Relaxed structures from a DFT study of S on Si's site at the quadruple Shockley stacking fault (4,4) on (0001) in SiC (P63mc); 4H polytype

They can include metastable forms, forms that only their symmetry keeps from distorting, and reference structures, such as a clean host or a free molecule. Many lattices were held, and may come from another functional. Learned potentials proposed many of the starting structures, and made any amorphous part.

A periodic cell with the fault and a point defect at one site (144 C, 1 S and 143 Si atoms), relaxed in r2SCAN:
288
Lattice="9.2277 -5.3276 0 0 10.6552 0 0 0 30.1986" pbc="T T T"
Si 4.616 -2.663 0.008
Si 7.692 -2.664 0.008
Si 0.002 0 0.008
Si 3.078 0 0.008
Si 6.154 0 0.008
Si 1.54 2.664 0.008
Si 4.616 2.664 0.008
Si 7.692 2.664 0.008
Si 0.002 5.328 0.008
Si 3.078 5.328 0.008
Si 6.154 5.328 0.008
Si 1.54 7.992 0.008
C 4.617 -2.663 1.9
C 7.693 -2.663 1.9
C 0.003 0.001 1.9
C 3.079 0.001 1.9
C 6.155 0.001 1.9
C 1.541 2.665 1.9
C 4.617 2.665 1.9
C 7.693 2.665 1.9
C 0.003 5.328 1.9
C 3.079 5.328 1.9
C 6.155 5.328 1.9
C 1.541 7.992 1.9
Si 6.155 -3.551 2.526
Si 1.541 -0.887 2.527
Si 4.617 -0.887 2.526
Si 7.693 -0.887 2.526
Si 0.003 1.777 2.526
Si 3.079 1.777 2.527
Si 6.155 1.777 2.526
Si 1.541 4.441 2.526
Si 4.617 4.441 2.526
Si 7.693 4.441 2.526
Si 0.003 7.104 2.526
Si 3.079 7.104 2.526
C 6.156 -3.55 4.412
C 1.542 -0.886 4.413
C 4.617 -0.887 4.412
C 7.693 -0.886 4.412
C 0.004 1.778 4.413
C 3.08 1.777 4.413
C 6.156 1.778 4.412
C 1.542 4.441 4.412
C 4.618 4.441 4.412
C 7.694 4.441 4.412
C 0.004 7.105 4.412
C 3.08 7.105 4.412
Si 7.694 -4.438 5.046
Si 3.08 -1.775 5.046
Si 6.156 -1.774 5.045
Si 1.542 0.89 5.046
Si 4.618 0.89 5.045
Si 7.694 0.89 5.045
Si 0.004 3.554 5.046
Si 3.08 3.554 5.045
Si 6.156 3.554 5.046
Si 1.542 6.217 5.045
Si 4.618 6.217 5.045
Si 0.004 8.881 5.046
C 7.695 -4.437 6.938
C 3.081 -1.774 6.939
C 6.157 -1.773 6.938
C 1.543 0.89 6.938
C 4.62 0.89 6.937
C 7.695 0.891 6.938
C 0.004 3.555 6.939
C 3.081 3.555 6.938
C 6.158 3.555 6.939
C 1.543 6.218 6.938
C 4.619 6.218 6.938
C 0.005 8.882 6.938
Si 6.157 -3.549 7.564
Si 1.543 -0.886 7.564
Si 4.619 -0.886 7.563
Si 7.694 -0.885 7.565
Si 0.004 1.779 7.564
Si 3.081 1.779 7.561
Si 6.158 1.779 7.563
Si 1.542 4.443 7.563
Si 4.62 4.443 7.563
Si 7.696 4.443 7.566
Si 0.006 7.106 7.564
Si 3.081 7.105 7.565
C 3.081 1.779 9.449
C 6.156 -3.549 9.45
C 1.543 -0.887 9.453
C 4.618 -0.886 9.452
C 7.691 -0.884 9.454
C 0.003 1.78 9.452
C 6.158 1.78 9.451
C 1.541 4.442 9.452
C 4.62 4.443 9.451
C 7.698 4.444 9.456
C 0.005 7.106 9.45
C 3.08 7.103 9.454
Si 4.618 -2.665 10.076
Si 7.691 -2.66 10.076
Si 0.009 0.005 10.08
Si 3.079 0.003 10.067
Si 6.152 0.005 10.077
Si 1.542 2.666 10.067
Si 4.62 2.667 10.065
Si 7.697 2.666 10.076
Si 0.002 5.332 10.076
Si 3.081 5.326 10.077
Si 6.158 5.333 10.076
Si 1.541 7.99 10.076
C 7.689 -2.659 11.967
C 0.01 0.006 11.981
C 3.078 0 11.963
C 6.146 0.006 11.978
C 9.226 0.002 11.966
C 1.538 2.666 11.963
C 4.621 2.668 11.96
C 7.695 2.668 11.966
C 3.078 5.32 11.978
C 6.158 5.331 11.966
C 1.541 7.989 11.967
C 4.614 7.99 11.966
Si 4.604 0.898 12.55
Si 3.079 3.539 12.55
Si 7.693 -4.435 12.585
Si 6.147 -1.773 12.584
Si 9.223 -1.771 12.583
Si 1.55 0.895 12.552
Si 7.689 0.893 12.583
Si 6.162 3.558 12.582
Si 1.538 6.21 12.583
Si 4.618 6.212 12.583
Si 0.005 8.88 12.585
Si 3.078 8.874 12.583
C 7.7 -4.435 14.477
C 6.137 -1.76 14.477
C 9.219 -1.773 14.477
C 1.584 0.915 14.5
C 4.559 0.929 14.496
C 7.674 0.89 14.476
C 3.084 3.484 14.496
C 6.161 3.557 14.474
C 1.544 6.195 14.477
C 4.608 6.201 14.476
C 0.009 8.886 14.477
C 3.074 8.87 14.477
Si 9.205 -3.526 15.119
Si 4.59 -0.914 15.118
Si 7.677 -0.884 15.108
S 3.074 1.775 15.111
Si 6.165 1.807 15.118
Si 9.226 1.771 15.108
Si 1.504 4.432 15.118
Si 4.647 4.436 15.118
Si 7.696 4.443 15.106
Si 3.073 7.09 15.108
Si 6.147 7.104 15.108
Si 1.549 9.735 15.119
C 3.062 1.768 16.924
C 9.212 -3.555 17
C 4.601 -0.898 16.999
C 7.678 -0.893 17
C 6.144 1.774 16.999
C 9.217 1.769 16.999
C 1.523 4.433 16.999
C 4.608 4.434 16.999
C 7.68 4.434 16.999
C 3.066 7.096 17
C 6.14 7.098 16.999
C 1.528 9.756 17
Si 6.147 -1.785 17.631
Si 9.212 -1.779 17.637
Si 1.496 0.864 17.617
Si 4.636 0.865 17.619
Si 7.686 0.88 17.631
Si 6.147 3.549 17.637
Si 9.213 3.541 17.631
Si 3.067 3.583 17.62
Si 1.528 6.216 17.631
Si 4.606 6.217 17.632
Si 7.673 6.208 17.631
Si 3.066 8.868 17.637
C 6.145 -1.778 19.511
C 9.221 -1.778 19.514
C 1.543 0.891 19.493
C 4.6 0.891 19.495
C 7.684 0.887 19.512
C 3.072 3.538 19.495
C 9.225 3.549 19.511
C 6.149 3.55 19.514
C 1.533 6.211 19.511
C 4.61 6.212 19.512
C 7.686 6.214 19.511
C 3.071 8.875 19.513
Si 7.683 -2.666 20.144
Si 3.072 -0.006 20.138
Si 6.147 -0.003 20.138
Si 9.223 -0.001 20.145
Si 1.531 2.664 20.138
Si 4.612 2.663 20.138
Si 7.687 2.662 20.146
Si 3.071 5.325 20.138
Si 6.149 5.326 20.146
Si 9.222 5.324 20.137
Si 1.533 7.987 20.144
Si 4.61 7.988 20.145
C 7.687 -2.665 22.026
C 0.001 0 22.02
C 3.073 -0.001 22.02
C 6.146 0 22.021
C 9.225 -0.001 22.026
C 1.536 2.662 22.02
C 4.611 2.662 22.02
C 7.688 2.663 22.026
C 3.074 5.322 22.021
C 6.15 5.326 22.026
C 1.536 7.989 22.026
C 4.611 7.989 22.026
Si 9.227 -3.552 22.652
Si 4.611 -0.89 22.651
Si 7.687 -0.888 22.653
Si 3.073 1.774 22.651
Si 6.15 1.775 22.653
Si 9.225 1.774 22.655
Si 1.535 4.437 22.651
Si 4.613 4.438 22.652
Si 7.689 4.439 22.651
Si 3.074 7.1 22.653
Si 6.149 7.102 22.655
Si 1.537 9.766 22.652
C 6.152 -3.552 24.539
C 1.538 -0.888 24.536
C 4.614 -0.888 24.536
C 7.689 -0.888 24.537
C 0.001 1.775 24.536
C 3.076 1.775 24.536
C 6.151 1.775 24.537
C 1.538 4.438 24.536
C 4.614 4.438 24.537
C 7.691 4.44 24.536
C 0 7.103 24.539
C 3.076 7.101 24.537
Si 7.691 -4.44 25.17
Si 6.152 -1.776 25.17
Si 1.538 0.887 25.169
Si 4.614 0.888 25.17
Si 7.69 0.888 25.17
Si 0 3.551 25.169
Si 3.076 3.551 25.17
Si 6.152 3.551 25.169
Si 1.538 6.215 25.17
Si 4.614 6.214 25.17
Si 0.001 8.879 25.17
Si 3.076 8.878 25.169
C 7.691 -4.44 27.062
C 3.077 -1.776 27.061
C 6.153 -1.776 27.062
C 1.54 0.888 27.061
C 4.615 0.888 27.061
C 7.691 0.888 27.062
C 0.001 3.552 27.061
C 3.077 3.551 27.061
C 6.154 3.552 27.061
C 1.539 6.215 27.062
C 4.615 6.215 27.062
C 0.002 8.879 27.062
Si 6.153 -3.552 27.688
Si 1.54 -0.888 27.688
Si 4.615 -0.888 27.688
Si 7.691 -0.888 27.688
Si 0.002 1.776 27.687
Si 3.077 1.776 27.688
Si 6.153 1.776 27.687
Si 1.539 4.439 27.688
Si 4.615 4.439 27.688
Si 7.691 4.44 27.688
Si 0.001 7.103 27.688
Si 3.077 7.103 27.688
C 6.154 -3.551 29.573
C 1.54 -0.888 29.573
C 4.616 -0.888 29.574
C 7.692 -0.888 29.574
C 0.002 1.776 29.573
C 3.078 1.776 29.573
C 6.154 1.776 29.573
C 1.54 4.44 29.574
C 4.616 4.44 29.573
C 7.692 4.44 29.574
C 0.002 7.104 29.573
C 3.078 7.104 29.573

A periodic cell with the fault and a point defect at one site (144 C, 1 S and 143 Si atoms), relaxed in r2SCAN:
288
Lattice="9.2277 -5.3276 0 0 10.6552 0 0 0 30.1986" pbc="T T T"
Si 4.615 -2.663 0.008
Si 7.691 -2.663 0.008
Si 0.001 0.001 0.008
Si 3.077 0.001 0.008
Si 6.153 0.001 0.008
Si 1.539 2.664 0.008
Si 4.615 2.665 0.008
Si 7.691 2.665 0.008
Si 0.001 5.328 0.008
Si 3.077 5.328 0.008
Si 6.153 5.328 0.008
Si 1.539 7.992 0.008
C 4.616 -2.663 1.902
C 7.692 -2.663 1.901
C 0.002 0.001 1.901
C 3.078 0.001 1.901
C 6.154 0.001 1.902
C 1.54 2.665 1.901
C 4.616 2.665 1.901
C 7.692 2.665 1.902
C 0.002 5.329 1.902
C 3.078 5.328 1.902
C 6.154 5.329 1.902
C 1.54 7.992 1.901
Si 6.154 -3.55 2.528
Si 1.541 -0.887 2.527
Si 4.616 -0.887 2.527
Si 7.692 -0.887 2.527
Si 0.002 1.777 2.527
Si 3.079 1.777 2.527
Si 6.155 1.778 2.527
Si 1.541 4.441 2.527
Si 4.617 4.441 2.527
Si 7.693 4.441 2.527
Si 0.003 7.105 2.528
Si 3.078 7.104 2.527
C 6.156 -3.549 4.415
C 1.542 -0.886 4.414
C 4.617 -0.886 4.414
C 7.693 -0.886 4.414
C 0.004 1.778 4.414
C 3.08 1.778 4.414
C 6.156 1.779 4.415
C 1.542 4.441 4.414
C 4.619 4.442 4.415
C 7.695 4.442 4.414
C 0.005 7.105 4.415
C 3.08 7.105 4.414
Si 7.694 -4.437 5.047
Si 3.081 -1.774 5.046
Si 6.155 -1.773 5.048
Si 1.542 0.89 5.044
Si 4.62 0.89 5.046
Si 7.694 0.89 5.048
Si 0.004 3.554 5.046
Si 3.081 3.555 5.046
Si 6.158 3.555 5.049
Si 1.543 6.216 5.048
Si 4.618 6.218 5.048
Si 0.004 8.881 5.047
C 7.696 -4.435 6.942
C 3.082 -1.773 6.94
C 6.156 -1.77 6.943
C 1.545 0.891 6.938
C 4.622 0.892 6.94
C 7.697 0.891 6.94
C 0.006 3.555 6.94
C 3.084 3.556 6.939
C 6.162 3.557 6.945
C 1.545 6.215 6.943
C 4.62 6.219 6.94
C 0.007 8.882 6.942
Si 6.156 -3.547 7.568
Si 1.545 -0.886 7.559
Si 4.616 -0.882 7.568
Si 7.695 -0.884 7.567
Si 0.006 1.78 7.559
Si 3.085 1.781 7.557
Si 6.161 1.78 7.568
Si 1.545 4.438 7.568
Si 4.623 4.445 7.568
Si 7.701 4.445 7.571
Si 0.007 7.104 7.567
Si 3.082 7.105 7.567
C 3.087 1.782 9.447
C 6.156 -3.545 9.454
C 1.545 -0.886 9.452
C 4.612 -0.879 9.466
C 7.693 -0.885 9.453
C 0.005 1.78 9.452
C 6.161 1.782 9.453
C 1.545 4.433 9.465
C 4.624 4.444 9.453
C 7.705 4.448 9.471
C 0.008 7.103 9.453
C 3.08 7.104 9.453
Si 3.069 0.015 10.048
Si 1.548 2.65 10.048
Si 4.614 -2.662 10.078
Si 7.688 -2.658 10.077
Si 0.019 0.011 10.054
Si 6.157 0.007 10.079
Si 4.627 2.671 10.076
Si 7.702 2.663 10.08
Si 0.003 5.326 10.078
Si 3.085 5.327 10.079
Si 6.158 5.337 10.08
Si 1.542 7.986 10.076
C 7.688 -2.66 11.966
C 4.605 -2.647 11.963
C 0.05 0.028 11.995
C 3.029 0.04 11.986
C 6.142 0.004 11.963
C 1.55 2.602 11.986
C 4.626 2.67 11.963
C 7.703 2.672 11.964
C 0.011 5.31 11.963
C 3.075 5.317 11.963
C 6.166 5.334 11.965
C 1.541 7.987 11.966
Si 7.672 -4.415 12.608
Si 6.144 -1.767 12.592
Si 9.202 -1.778 12.608
S 1.531 0.883 12.569
Si 4.635 0.916 12.604
Si 7.691 0.884 12.59
Si 3.111 3.555 12.603
Si 6.164 3.558 12.593
Si 1.542 6.203 12.592
Si 4.612 6.218 12.59
Si 0.013 8.851 12.608
Si 3.062 8.858 12.608
C 1.529 0.882 14.4
C 6.146 -1.777 14.476
C 9.223 -1.777 14.478
C 4.613 0.887 14.476
C 7.687 0.885 14.475
C 9.222 3.545 14.479
C 3.075 3.551 14.476
C 6.151 3.551 14.476
C 1.535 6.211 14.476
C 4.61 6.214 14.475
C 7.681 6.214 14.479
C 3.073 8.875 14.478
Si 9.194 -3.539 15.096
Si 4.611 -0.892 15.104
Si 7.679 -0.888 15.107
Si 3.097 1.788 15.092
Si 6.154 1.778 15.106
Si 9.223 1.765 15.109
Si 1.534 4.438 15.104
Si 4.617 4.439 15.106
Si 7.682 4.435 15.106
Si 3.071 7.093 15.107
Si 6.14 7.105 15.109
Si 1.532 9.731 15.096
C 9.225 -3.562 16.982
C 4.606 -0.894 16.995
C 7.681 -0.894 16.997
C 3.056 1.764 16.979
C 6.142 1.769 16.997
C 9.218 1.77 16.999
C 1.529 4.435 16.995
C 4.604 4.434 16.997
C 7.679 4.433 16.996
C 3.067 7.098 16.998
C 6.142 7.098 16.999
C 1.528 9.769 16.982
Si 6.144 -1.782 17.624
Si 9.221 -1.78 17.619
Si 1.528 0.882 17.622
Si 4.605 0.88 17.618
Si 7.681 0.882 17.625
Si 3.065 3.548 17.618
Si 6.142 3.546 17.624
Si 9.217 3.546 17.62
Si 1.53 6.211 17.624
Si 4.605 6.21 17.625
Si 7.68 6.208 17.62
Si 3.07 8.875 17.619
C 6.146 -1.779 19.509
C 9.223 -1.781 19.505
C 1.532 0.884 19.505
C 4.606 0.886 19.504
C 7.684 0.884 19.51
C 3.07 3.546 19.504
C 6.147 3.549 19.509
C 9.224 3.549 19.506
C 1.533 6.211 19.509
C 4.609 6.212 19.51
C 7.686 6.213 19.506
C 3.069 8.877 19.505
Si 7.685 -2.667 20.135
Si 3.071 -0.003 20.135
Si 6.146 -0.003 20.136
Si 9.223 -0.004 20.136
Si 1.533 2.661 20.135
Si 4.609 2.66 20.135
Si 7.685 2.661 20.136
Si 3.071 5.323 20.136
Si 6.147 5.325 20.136
Si 9.222 5.324 20.136
Si 1.533 7.988 20.136
Si 4.608 7.989 20.136
C 7.686 -2.666 22.022
C 3.072 -0.002 22.022
C 6.147 -0.002 22.023
C 9.224 -0.003 22.023
C 1.534 2.661 22.022
C 4.61 2.662 22.022
C 7.687 2.662 22.023
C 3.072 5.324 22.023
C 6.149 5.326 22.023
C 9.225 5.326 22.022
C 1.534 7.989 22.023
C 4.609 7.99 22.023
Si 9.225 -3.554 22.65
Si 4.61 -0.89 22.65
Si 7.686 -0.89 22.65
Si 3.072 1.774 22.65
Si 6.149 1.774 22.65
Si 9.224 1.773 22.65
Si 1.534 4.437 22.65
Si 4.611 4.438 22.65
Si 7.687 4.438 22.65
Si 3.073 7.101 22.65
Si 6.148 7.102 22.65
Si 1.535 9.765 22.65
C 9.226 -3.553 24.537
C 4.612 -0.889 24.537
C 7.688 -0.889 24.537
C 3.074 1.775 24.537
C 6.15 1.775 24.537
C 9.226 1.775 24.537
C 1.536 4.439 24.537
C 4.612 4.439 24.537
C 7.688 4.439 24.537
C 3.074 7.102 24.537
C 6.15 7.103 24.537
C 1.536 9.766 24.537
Si 6.15 -1.777 25.169
Si 9.226 -1.777 25.169
Si 1.537 0.887 25.169
Si 4.612 0.887 25.169
Si 7.688 0.887 25.169
Si 3.075 3.551 25.169
Si 6.151 3.551 25.169
Si 9.226 3.551 25.169
Si 1.536 6.214 25.169
Si 4.612 6.215 25.169
Si 7.688 6.215 25.169
Si 3.074 8.878 25.169
C 7.689 -4.44 27.062
C 3.076 -1.776 27.062
C 6.151 -1.776 27.062
C 1.538 0.888 27.062
C 4.614 0.888 27.062
C 7.689 0.888 27.062
C 0 3.552 27.062
C 3.076 3.552 27.062
C 6.151 3.552 27.062
C 1.538 6.216 27.062
C 4.613 6.216 27.062
C 0 8.88 27.062
Si 6.152 -3.551 27.687
Si 1.538 -0.888 27.687
Si 4.614 -0.888 27.687
Si 7.69 -0.888 27.687
Si 0 1.776 27.687
Si 3.076 1.776 27.687
Si 6.152 1.776 27.687
Si 1.538 4.44 27.687
Si 4.614 4.44 27.687
Si 7.69 4.44 27.687
Si 0 7.104 27.687
Si 3.076 7.104 27.687
C 6.153 -3.551 29.574
C 1.539 -0.887 29.574
C 4.615 -0.887 29.574
C 7.691 -0.887 29.574
C 0.001 1.777 29.574
C 3.077 1.776 29.574
C 6.153 1.777 29.574
C 1.539 4.44 29.574
C 4.615 4.44 29.574
C 7.691 4.44 29.574
C 0.001 7.104 29.574
C 3.077 7.104 29.574

A periodic cell with the fault and a point defect at one site (144 C, 1 S and 143 Si atoms), relaxed in r2SCAN:
288
Lattice="9.2277 -5.3276 0 0 10.6552 0 0 0 30.1986" pbc="T T T"
Si 4.619 -2.663 0.003
Si 7.695 -2.663 0.003
Si 0.004 0.001 0.003
Si 3.08 0.001 0.003
Si 6.156 0.001 0.002
Si 1.542 2.665 0.003
Si 4.618 2.665 0.003
Si 7.694 2.665 0.003
Si 0.005 5.329 0.003
Si 3.081 5.329 0.002
Si 6.157 5.329 0.003
Si 1.542 7.993 0.003
C 4.617 -2.663 1.897
C 7.693 -2.663 1.897
C 0.003 0.001 1.898
C 3.079 0.001 1.897
C 6.155 0.001 1.896
C 1.541 2.664 1.897
C 4.617 2.664 1.897
C 7.693 2.665 1.897
C 0.003 5.328 1.897
C 3.079 5.328 1.896
C 6.155 5.328 1.897
C 1.541 7.992 1.897
Si 6.155 -3.551 2.521
Si 1.541 -0.887 2.522
Si 4.617 -0.887 2.521
Si 7.693 -0.887 2.521
Si 0.003 1.777 2.522
Si 3.079 1.777 2.522
Si 6.155 1.777 2.521
Si 1.541 4.44 2.521
Si 4.617 4.44 2.521
Si 7.693 4.44 2.522
Si 0.003 7.104 2.522
Si 3.079 7.104 2.521
C 6.154 -3.551 4.409
C 1.54 -0.887 4.41
C 4.616 -0.888 4.41
C 7.691 -0.887 4.409
C 0.002 1.776 4.41
C 3.078 1.776 4.41
C 6.154 1.776 4.409
C 1.54 4.44 4.41
C 4.616 4.44 4.409
C 7.692 4.44 4.41
C 0.002 7.104 4.409
C 3.078 7.104 4.41
Si 7.691 -4.439 5.041
Si 3.078 -1.776 5.041
Si 6.154 -1.776 5.041
Si 1.54 0.888 5.041
Si 4.615 0.888 5.041
Si 7.691 0.888 5.041
Si 0.002 3.552 5.041
Si 3.078 3.552 5.041
Si 6.153 3.552 5.041
Si 1.54 6.216 5.041
Si 4.616 6.216 5.041
Si 0.002 8.879 5.041
C 7.691 -4.44 6.935
C 3.077 -1.776 6.935
C 6.153 -1.776 6.935
C 1.539 0.888 6.935
C 4.615 0.888 6.935
C 7.69 0.888 6.935
C 0.001 3.552 6.935
C 3.077 3.552 6.935
C 6.152 3.552 6.935
C 1.539 6.216 6.935
C 4.615 6.215 6.935
C 0.001 8.879 6.935
Si 6.152 -3.552 7.56
Si 1.539 -0.888 7.56
Si 4.615 -0.888 7.56
Si 7.69 -0.888 7.56
Si 0.001 1.776 7.56
Si 3.077 1.776 7.56
Si 6.152 1.776 7.56
Si 1.539 4.44 7.56
Si 4.614 4.44 7.56
Si 7.69 4.44 7.56
Si 0.001 7.103 7.56
Si 3.077 7.103 7.56
C 6.152 -3.552 9.448
C 1.538 -0.888 9.448
C 4.614 -0.888 9.449
C 7.69 -0.888 9.449
C 0 1.776 9.448
C 3.075 1.775 9.448
C 6.151 1.776 9.449
C 1.538 4.44 9.449
C 4.613 4.439 9.449
C 7.689 4.439 9.448
C 0 7.103 9.448
C 3.076 7.103 9.449
Si 4.614 -2.665 10.075
Si 7.689 -2.664 10.075
Si -0.001 -0.001 10.074
Si 3.076 -0.001 10.075
Si 6.151 0 10.076
Si 1.538 2.664 10.075
Si 4.613 2.663 10.075
Si 7.689 2.663 10.075
Si 0 5.328 10.075
Si 3.075 5.327 10.076
Si 6.151 5.327 10.074
Si 1.538 7.991 10.075
C 7.688 -2.665 11.964
C 3.074 -0.001 11.964
C 6.15 -0.001 11.967
C 9.226 0 11.965
C 1.536 2.663 11.964
C 4.611 2.662 11.965
C 7.688 2.663 11.964
C 3.074 5.326 11.967
C 6.15 5.326 11.964
C 9.226 5.327 11.963
C 1.537 7.991 11.964
C 4.613 7.99 11.965
Si 6.151 -1.778 12.591
Si 9.226 -1.777 12.589
Si 1.536 0.887 12.588
Si 4.611 0.887 12.591
Si 7.688 0.887 12.592
Si 3.074 3.55 12.592
Si 6.149 3.55 12.588
Si 9.226 3.55 12.587
Si 1.536 6.215 12.591
Si 4.613 6.214 12.592
Si 7.688 6.215 12.586
Si 3.075 8.878 12.589
C 6.15 -1.78 14.482
C 9.224 -1.778 14.479
C 1.534 0.885 14.479
C 4.608 0.885 14.483
C 7.687 0.887 14.482
C 3.071 3.547 14.483
C 6.147 3.549 14.478
C 9.224 3.55 14.478
C 1.534 6.215 14.482
C 4.612 6.213 14.482
C 7.687 6.213 14.477
C 3.073 8.877 14.479
Si 9.223 -3.553 15.104
Si 4.611 -0.892 15.112
Si 7.686 -0.89 15.112
Si 3.069 1.771 15.115
Si 6.146 1.773 15.112
Si 9.223 1.776 15.113
Si 1.533 4.439 15.112
Si 4.608 4.435 15.112
Si 7.683 4.436 15.101
Si 3.073 7.101 15.112
Si 6.151 7.099 15.113
Si 1.535 9.763 15.103
C 9.22 -3.555 17.004
C 4.609 -0.897 17.004
C 7.684 -0.89 17.004
C 3.059 1.766 17.021
C 6.139 1.77 17.004
C 9.22 1.782 17.017
C 1.528 4.439 17.005
C 4.603 4.431 17.004
C 7.677 4.432 16.999
C 3.072 7.099 17.004
C 6.153 7.093 17.017
C 1.532 9.761 17.004
Si 6.15 -1.78 17.632
Si 9.221 -1.772 17.632
Si 1.518 0.876 17.608
Si 4.607 0.877 17.634
Si 7.678 0.887 17.633
Si 6.136 3.542 17.631
Si 3.063 3.55 17.634
Si 9.217 3.563 17.603
Si 1.534 6.216 17.632
Si 4.608 6.205 17.633
Si 7.695 6.2 17.603
Si 3.077 8.871 17.631
C 6.159 -1.796 19.513
C 9.223 -1.774 19.516
C 1.49 0.859 19.545
C 4.598 0.877 19.514
C 7.687 0.896 19.513
C 3.06 3.541 19.514
C 6.137 3.542 19.513
C 9.212 3.608 19.539
C 1.525 6.23 19.513
C 4.621 6.208 19.513
C 7.732 6.172 19.539
C 3.076 8.873 19.516
S 0.002 0 20.135
Si 6.151 -0.006 20.147
Si 9.222 0.01 20.149
Si 4.599 2.653 20.149
Si 3.071 5.328 20.146
Si 4.62 7.98 20.149
Si 7.701 -2.645 20.164
Si 3.091 -0.027 20.165
Si 1.524 2.689 20.165
Si 7.652 2.657 20.162
Si 6.128 5.297 20.161
Si 1.561 7.99 20.165
C 0.004 0.001 21.946
C 7.688 -2.663 22.028
C 3.081 -0.001 22.03
C 6.152 -0.002 22.026
C 1.541 2.667 22.03
C 4.612 2.661 22.026
C 7.687 2.66 22.027
C 0 5.329 22.027
C 3.076 5.327 22.026
C 6.148 5.326 22.027
C 1.539 7.988 22.029
C 4.616 7.989 22.027
Si 1.571 -0.907 22.642
Si 0.002 1.812 22.642
Si 7.662 4.423 22.638
Si 6.151 -3.551 22.654
Si 4.622 -0.893 22.657
Si 7.691 -0.882 22.655
Si 3.081 1.778 22.654
Si 6.145 1.772 22.654
Si 1.539 4.447 22.657
Si 4.609 4.434 22.654
Si 0.001 7.101 22.653
Si 3.083 7.1 22.655
C 6.157 -3.55 24.536
C 1.534 -0.88 24.521
C 4.619 -0.886 24.538
C 7.695 -0.887 24.537
C 0.007 1.767 24.521
C 3.082 1.778 24.537
C 6.158 1.777 24.537
C 1.544 4.441 24.538
C 4.619 4.442 24.537
C 7.707 4.448 24.517
C 0.005 7.105 24.536
C 3.08 7.105 24.537
Si 7.695 -4.437 25.16
Si 3.082 -1.774 25.16
Si 6.157 -1.774 25.167
Si 1.546 0.891 25.163
Si 4.62 0.89 25.167
Si 7.696 0.889 25.167
Si 0.006 3.553 25.16
Si 3.082 3.554 25.167
Si 6.159 3.554 25.157
Si 1.543 6.217 25.167
Si 4.619 6.218 25.167
Si 0.006 8.88 25.161
C 7.698 -4.437 27.054
C 3.08 -1.772 27.054
C 6.158 -1.774 27.06
C 1.545 0.89 27.056
C 4.621 0.891 27.06
C 7.698 0.89 27.06
C 0.007 3.551 27.055
C 3.084 3.554 27.06
C 6.163 3.556 27.052
C 1.544 6.218 27.06
C 4.621 6.219 27.06
C 0.007 8.883 27.054
Si 6.159 -3.549 27.683
Si 1.544 -0.885 27.682
Si 4.62 -0.885 27.682
Si 7.697 -0.886 27.682
Si 0.007 1.777 27.682
Si 3.083 1.778 27.683
Si 6.16 1.779 27.681
Si 1.545 4.441 27.682
Si 4.622 4.443 27.681
Si 7.698 4.443 27.681
Si 0.007 7.106 27.683
Si 3.082 7.106 27.682
C 6.157 -3.551 29.571
C 1.542 -0.886 29.57
C 4.618 -0.887 29.57
C 7.695 -0.887 29.57
C 0.005 1.777 29.57
C 3.08 1.777 29.571
C 6.157 1.778 29.57
C 1.542 4.441 29.57
C 4.619 4.441 29.57
C 7.695 4.441 29.569
C 0.005 7.106 29.571
C 3.08 7.106 29.57
